Relaxed structures from a DFT study of the aqueous cleavage of the Zn-O bond of Zn(OH)(H2O)2-OZn(OH)(H2O)2 (a cluster model of an oxide of In, Ga, Zn or Sn, such as IGZO or ITO) by HF2⁻; 3 further explicit waters

They can include metastable forms and fragments. Learned potentials proposed many of the starting structures.

The reactants' complex (2 F, 17 H, 10 O and 2 Zn atoms, charge -1, singlet), relaxed in B3LYP-D4 in a continuum of water:
31
pbc="F F F"
O -3.842 -1.264 0.062
Zn -1.946 -1.05 -0.078
O -0.912 -2.699 -0.714
O -1.236 -0.635 1.796
O -1.112 0.328 -1.242
Zn 0.82 0.045 -1.527
O 1.852 0.37 0.178
O 1.427 1.6 -2.71
O 0.963 -1.744 -2.235
F 1.134 2.658 1.043
F 1.219 -1.342 1.968
O -1.192 2.043 1.969
O 0.922 3.733 -1.276
O 0.554 -3.747 1.304
H -4.234 -1.404 -0.811
H -0.45 -3.156 0.039
H 1.828 -2.141 -2.056
H -0.277 -0.916 1.9
H -1.235 0.354 1.924
H 1.601 1.267 0.56
H 2.372 1.592 -2.928
H 1.256 2.464 -2.214
H -0.158 -2.408 -1.338
H -1.305 1.218 -0.916
H 0.004 4.021 -1.398
H -0.286 2.319 1.642
H -1.274 2.421 2.857
H 0.967 3.358 -0.346
H 1.636 -0.313 0.885
H 0.048 -4.123 2.04
H 0.856 -2.848 1.622

The products' complex (2 F, 17 H, 10 O and 2 Zn atoms, charge -1, singlet), relaxed in B3LYP-D4 in a continuum of water:
31
pbc="F F F"
O -1.551 0.389 2.656
Zn 0.01 -0.083 1.629
O 1.8 -0.519 2.465
O 0.42 1.441 0.363
O -0.389 -1.781 0.655
Zn -2.81 0.309 -1.011
O 1.065 -0.032 -2.633
O -3.218 1.144 0.857
O -1.162 1.161 -1.64
F 3.394 -1.024 0.629
F -4.39 0.776 -2.004
O -2.489 -1.6 -0.757
O 2.878 1.092 -0.753
O 1.674 -2.224 -1.008
H -1.374 1.132 3.25
H 2.172 0.191 3.011
H 2.499 -0.728 1.738
H 1.333 1.391 -0.017
H -0.217 1.397 -0.439
H 0.209 0.371 -2.321
H -4.113 0.938 1.169
H -2.576 0.849 1.608
H -1.344 1.993 -2.1
H 0.347 -2.017 0.026
H 3.188 0.302 -0.223
H -3.239 -2.029 -0.321
H -1.259 -1.734 0.09
H 3.576 1.761 -0.689
H 1.751 0.469 -2.148
H 2.368 -1.822 -0.427
H 1.449 -1.512 -1.653

An intermediate (2 F, 17 H, 10 O and 2 Zn atoms, charge -1, singlet), relaxed in B3LYP-D4 in a continuum of water:
31
pbc="F F F"
O 1.236 -2.832 -0.405
Zn 1.387 -0.922 -0.539
O 3.196 -0.04 -0.799
O 0.401 -0.201 -2.207
O 0.446 -0.051 0.963
Zn -1.342 0.622 0.45
O 0.634 2.48 -1.955
O -2.517 0.275 2.093
O -1.942 -0.399 -1.093
F 2.931 2.412 -0.661
F -1.1 2.54 0.185
O -2.266 -2.337 2.338
O -1.461 -2.906 -0.164
O 1.362 2.688 1.465
H 1.538 -3.269 -1.214
H 3.872 -0.322 -0.164
H 3.129 0.988 -0.727
H 0.525 0.79 -2.219
H -0.572 -0.308 -1.957
H 1.516 2.518 -1.501
H -3.455 0.495 1.975
H -2.478 -0.72 2.255
H -2.776 -0.103 -1.484
H 0.945 0.728 1.275
H -1.708 -2.034 -0.571
H -1.917 -2.599 1.437
H -1.555 -2.552 2.961
H -0.468 -2.947 -0.259
H -0.02 2.586 -1.228
H 0.478 2.785 1.054
H 1.983 2.632 0.697

An intermediate (2 F, 17 H, 10 O and 2 Zn atoms, charge -1, singlet), relaxed in B3LYP-D4 in a continuum of water:
31
pbc="F F F"
O 1.646 1.702 0.56
Zn 0.338 1.893 -1.033
O -1.334 2.497 0.034
O 1.041 3.223 -2.21
O -0.168 0.082 -1.581
Zn -1.322 -0.95 -0.356
O -2.631 0.294 0.402
O 1.996 -1.698 -1.967
O -0.109 2.344 2.543
F -1.915 -2.586 -1.219
F -0.253 -1.602 1.187
O 0.276 -3.801 -1.974
O -1.536 0.079 2.86
O 2.236 -0.903 0.705
H 1.917 0.741 0.647
H -1.94 1.684 0.155
H -1.027 2.704 0.944
H 0.626 3.158 -3.082
H -0.938 -0.604 2.48
H -3.536 0.179 0.079
H 1.325 -1.212 0.949
H 1.436 -2.517 -2.005
H 0.024 2.837 3.366
H 1.145 1.922 1.384
H 2.613 -1.756 -2.712
H -0.579 -3.383 -1.678
H 0.489 -4.452 -1.288
H -0.617 1.519 2.78
H 0.618 -0.448 -1.824
H -2.14 0.232 2.088
H 2.319 -1.179 -0.234

An intermediate (2 F, 17 H, 10 O and 2 Zn atoms, charge -1, singlet), relaxed in B3LYP-D4 in a continuum of water:
31
pbc="F F F"
O 0.75 2.798 -1.42
Zn -0.473 1.582 -0.612
O -2.407 1.535 -1.123
O -0.447 1.655 1.397
O 0.197 -0.385 -0.827
Zn 1.16 -1.263 0.957
O 1.809 0.418 1.678
O 2.532 -0.651 -2.071
O -0.399 -2.222 1.565
F 2.54 -2.282 0.055
F -3.579 -0.374 -0.123
O -1.729 -2.132 -0.791
O 3.005 1.591 -0.512
O -2.159 -0.255 2.137
H 0.702 2.752 -2.386
H -2.931 0.729 -0.728
H -2.57 1.54 -2.079
H 0.454 1.255 1.647
H -1.12 0.994 1.739
H 2.24 0.339 2.54
H -0.55 -1.046 -1.011
H 2.824 0.172 -1.601
H -0.212 -2.976 2.14
H 2.692 -1.357 -1.399
H 0.925 -0.485 -1.509
H -1.348 -2.361 0.097
H -2.493 -1.535 -0.579
H 2.229 2.099 -0.873
H 2.656 1.192 0.325
H -2.755 -0.3 1.348
H -1.542 -1.028 2.018
